Relaxed structures: Fd-3m La2Hf2O7(110) on I-42d CuAlSe2(110)

1 cell of La2Hf2O7(110) on 2 of CuAlSe2(110), with [1-10] along [1-10]; the film is strained by +3.9% and +2.6% in the plane and −2.0% along its normal. The learned potential PET-MAD placed the film on the substrate, for up to three pairs of terminations. DFT then relaxed up to 6 Å on each side of the interface, with the rest of the substrate held and the rest of the film rigid, and the same atoms of each slab alone.

The interface (24 Al, 24 Cu, 20 Hf, 20 La, 70 O and 48 Se atoms), relaxed in r2SCAN+rVV10:
206
Lattice="4.59 6.4109 0 -8.9543 6.4109 0 0 0 56" pbc="T T F"
Se -3.34 2.434 6.543
Se -5.522 8.845 6.543
Se -7.859 5.699 6.938
Se -1.087 5.699 6.938
Cu -1.486 3.404 7.55
Cu -3.668 9.815 7.55
Al -5.881 6.84 7.583
Al 0.891 6.84 7.583
Cu -6.414 9.324 8.686
Cu 0.358 9.324 8.686
Se 0.108 2.388 8.946
Se -4.434 5.476 8.876
Se 2.338 5.476 8.876
Al -2.228 6.397 8.89
Al 4.544 6.397 8.89
Se -2.075 8.799 8.946
Cu -5.559 6.386 10.799
Cu 1.213 6.386 10.799
Se -3.317 2.397 10.88
Al -1.056 3.22 10.856
Se -1.074 5.612 10.871
Se -5.499 8.808 10.88
Al -3.239 9.631 10.856
Se -3.256 12.023 10.871
Cu 0 0 12.835
Se 0.033 2.411 12.827
Al -4.477 3.205 12.835
Al 2.295 3.205 12.835
Se -4.454 5.603 12.843
Se 2.318 5.603 12.843
Cu -2.182 6.411 12.835
Se -2.149 8.822 12.827
Cu -1.091 3.205 14.806
Se -7.83 5.616 14.814
Se -1.058 5.616 14.814
Al -5.568 6.411 14.806
Al 1.204 6.411 14.806
Se -5.545 8.809 14.798
Se 1.227 8.809 14.798
Cu -3.273 9.616 14.806
Al 0 0 16.777
Se 0.023 2.397 16.785
Cu -4.477 3.206 16.777
Cu 2.295 3.205 16.777
Se -4.444 5.616 16.769
Se 2.328 5.616 16.769
Al -2.182 6.411 16.777
Se -2.159 8.809 16.785
Al -1.091 3.205 18.748
Se -1.068 5.603 18.74
Cu -5.568 6.411 18.748
Cu 1.204 6.411 18.748
Al -3.273 9.616 18.748
Se -3.25 12.014 18.74
Se -3.353 2.411 18.756
Se -5.535 8.822 18.756
Cu 0 0 20.719
Se 0.033 2.411 20.711
Al -4.477 3.206 20.719
Al 2.295 3.205 20.719
Se -4.454 5.603 20.727
Se 2.318 5.603 20.727
Cu -2.182 6.411 20.719
Se -2.149 8.822 20.711
Cu -1.091 3.205 22.691
Se -7.83 5.616 22.699
Se -1.058 5.616 22.699
Al -5.568 6.411 22.691
Al 1.204 6.411 22.691
Se -5.545 8.809 22.682
Se 1.227 8.809 22.682
Cu -3.273 9.616 22.691
Se 0.055 2.385 24.641
Se -4.398 5.602 24.624
Se -2.188 8.816 24.643
Se 2.358 5.595 24.665
Al -8.937 6.41 24.679
Al -2.122 6.409 24.671
Cu -6.625 9.595 24.703
Cu 0.108 9.591 24.778
Se -0.862 5.557 26.509
Al -1.04 3.16 26.636
Se 1.343 8.633 26.6
Al -3.455 9.581 26.559
Cu -5.511 6.199 26.702
Se -5.652 8.704 26.709
Se -3.29 11.984 26.686
Cu 1.511 6.151 26.882
Al -4.805 3.741 27.476
Cu -2.453 6.572 27.831
Se -2.022 8.839 28.355
Se -0.149 2.451 28.673
Al 2.127 3.208 28.708
Se -4.343 5.639 28.72
Cu 4.543 6.402 28.707
Se 2.311 5.527 29.01
O -6.205 8.842 30.132
O -8.044 6.196 30.487
La -3.495 10.154 30.739
Hf -6.078 6.874 30.785
O -5.918 4.809 31.18
O -4.106 7.452 31.192
La -0.544 0.51 32.427
La 1.753 3.817 32.521
O -4.83 10.845 32.496
O -0.314 2.81 32.623
O 1.713 6.221 32.567
O -6.686 7.431 32.557
O -2.219 9.03 32.556
Hf -2.922 7.026 32.736
Hf -5.112 3.898 32.769
O -3.373 5 32.771
O -1.295 6.456 33.885
O 0.534 8.972 33.887
La -1.679 3.75 34.16
O -6.005 4.836 34.217
Hf 0.765 6.886 34.248
O -4.06 7.553 34.223
Hf -6.195 7.025 34.498
La -3.9 10.204 34.489
O 0.837 4.83 34.731
O -8.166 6.483 34.709
O -6.313 9.063 34.734
O 2.712 7.495 34.767
O -2.733 4.558 36.225
O -0.02 7.431 36.215
O -5.336 11.258 36.249
Hf -0.553 0.585 36.257
O -0.028 2.611 36.335
La -4.973 3.743 36.341
Hf 1.719 3.757 36.27
O -5.391 6.425 36.272
La -2.577 6.943 36.299
O -2.611 9.324 36.294
O 0.863 4.859 37.782
O -8.134 6.447 37.783
O 2.724 7.458 37.785
O -6.275 9.05 37.783
La -1.616 3.747 38.118
Hf -6.092 6.955 38.117
Hf 0.683 6.953 38.12
La -3.798 10.159 38.117
O -5.908 4.857 38.453
O -1.36 6.452 38.456
O -4.048 7.458 38.454
O 0.498 9.05 38.456
La -0.522 0.542 39.978
O -0.466 2.928 39.978
Hf -5.002 3.75 39.977
La 1.771 3.747 39.978
O -3.153 4.85 39.976
O 1.405 6.432 39.977
Hf -2.706 6.954 39.978
O -6.813 7.473 39.978
O -2.259 9.06 39.982
O -4.944 10.981 39.978
O -5.909 4.859 41.501
O -1.362 6.447 41.502
O -4.048 7.458 41.504
O 0.497 9.05 41.502
La -1.616 3.748 41.836
Hf -6.089 6.953 41.839
Hf 0.68 6.955 41.837
La -3.798 10.158 41.837
O 0.864 4.857 42.172
O -8.133 6.452 42.175
O 2.724 7.458 42.173
O -6.274 9.05 42.175
Hf -0.523 0.543 43.697
O -0.077 2.649 43.702
La -5.001 3.747 43.697
Hf 1.77 3.75 43.696
O -2.762 4.57 43.697
O -5.367 6.432 43.697
La -2.704 6.953 43.697
O -0.041 7.473 43.697
O -2.648 9.339 43.697
O -5.335 11.261 43.695
O 0.849 4.867 45.183
O -8.135 6.428 45.197
O 2.73 7.429 45.205
O -6.252 9.059 45.2
Hf -6.182 7.013 45.452
La -3.924 10.21 45.468
Hf 0.751 6.889 45.705
La -1.595 3.812 45.756
O -5.975 4.857 45.805
O -4.069 7.55 45.807
O -1.315 6.47 46.094
O 0.513 8.995 46.084
O -3.331 5 47.244
O -0.332 2.83 47.328
Hf -5.08 3.932 47.273
Hf -2.933 7.031 47.313
O -6.78 7.439 47.328
La -0.582 0.532 47.427
O 1.69 6.233 47.427
La 1.798 3.733 47.545
O -2.19 9.031 47.533
O -4.745 10.872 47.468
O -5.867 4.858 48.904
O -4.14 7.335 48.885
Hf -6.2 7.082 49.126
La -3.452 10.325 49.228
O -8.099 6.219 49.434
O -6.336 9.039 49.469

The strained slab of Fd-3m La2Hf2O7(110) alone (20 Hf, 20 La and 70 O atoms), relaxed in r2SCAN+rVV10:
110
Lattice="4.59 6.4109 0 -8.9543 6.4109 0 0 0 32" pbc="T T F"
O -6.292 9.021 6.521
O -8.084 6.218 6.559
La -3.47 10.285 6.754
Hf -6.182 7.068 6.859
O -5.852 4.839 7.057
O -4.113 7.341 7.081
La 1.83 3.702 8.465
O 1.73 6.2 8.532
O -2.23 9.055 8.465
O -4.746 10.862 8.521
La -0.517 0.511 8.554
O -0.326 2.822 8.605
Hf -5.102 3.936 8.71
O -3.359 5.012 8.742
Hf -2.94 7.042 8.676
O -6.748 7.416 8.659
O -1.293 6.467 9.807
O 0.514 8.978 9.836
La -1.633 3.836 10.128
O -5.988 4.845 10.188
Hf 0.774 6.877 10.206
O -4.062 7.558 10.184
La -3.897 10.201 10.525
Hf -6.168 7.006 10.563
O 0.809 4.855 10.77
O -8.142 6.463 10.778
O 2.721 7.464 10.759
O -6.285 9.055 10.773
O -2.725 4.545 12.22
O -0.015 7.452 12.209
Hf -0.557 0.585 12.28
O -0.024 2.606 12.347
La -4.94 3.652 12.31
Hf 1.713 3.763 12.274
O -5.324 6.417 12.297
La -2.624 6.927 12.319
O -2.606 9.304 12.302
O -5.335 11.255 12.268
O 0.865 4.856 13.792
O -8.133 6.445 13.793
O 2.725 7.456 13.795
O -6.274 9.048 13.793
La -1.615 3.745 14.129
Hf -6.091 6.953 14.128
Hf 0.685 6.95 14.13
La -3.797 10.156 14.127
O -5.907 4.854 14.464
O -1.359 6.45 14.467
O -4.047 7.456 14.465
O 0.499 9.047 14.467
La -0.521 0.54 15.988
O -0.465 2.925 15.989
Hf -5.001 3.747 15.988
La 1.772 3.744 15.989
O -3.152 4.847 15.987
O 1.406 6.43 15.988
Hf -2.704 6.951 15.989
O -6.812 7.47 15.989
O -2.258 9.058 15.993
O -4.943 10.978 15.988
O -5.907 4.856 17.511
O -1.361 6.445 17.513
O -4.047 7.456 17.514
O 0.498 9.048 17.513
La -1.615 3.745 17.846
Hf -6.088 6.95 17.849
Hf 0.681 6.953 17.847
La -3.797 10.156 17.848
O 0.865 4.854 18.183
O -8.131 6.45 18.186
O 2.725 7.456 18.184
O -6.273 9.047 18.186
Hf -0.522 0.541 19.708
O -0.076 2.647 19.712
La -5 3.744 19.708
Hf 1.771 3.747 19.707
O -2.761 4.567 19.707
O -5.366 6.43 19.707
La -2.703 6.95 19.707
O -0.04 7.47 19.708
O -2.647 9.336 19.708
O -5.334 11.258 19.706
O 0.85 4.865 21.193
O -8.134 6.426 21.207
O 2.731 7.427 21.215
O -6.251 9.057 21.211
Hf -6.181 7.011 21.462
La -3.922 10.208 21.479
Hf 0.752 6.886 21.715
La -1.594 3.809 21.766
O -5.974 4.854 21.816
O -4.067 7.548 21.817
O -1.314 6.468 22.105
O 0.514 8.993 22.095
O -0.33 2.827 23.339
Hf -5.079 3.93 23.284
O -3.33 4.997 23.255
Hf -2.932 7.029 23.323
O -6.778 7.437 23.339
La -0.581 0.53 23.438
O 1.692 6.231 23.438
O -2.189 9.029 23.544
O -4.744 10.87 23.479
La 1.8 3.731 23.556
O -5.866 4.855 24.914
O -4.139 7.333 24.895
Hf -6.199 7.08 25.137
La -3.451 10.323 25.239
O -8.098 6.216 25.445
O -6.335 9.037 25.48
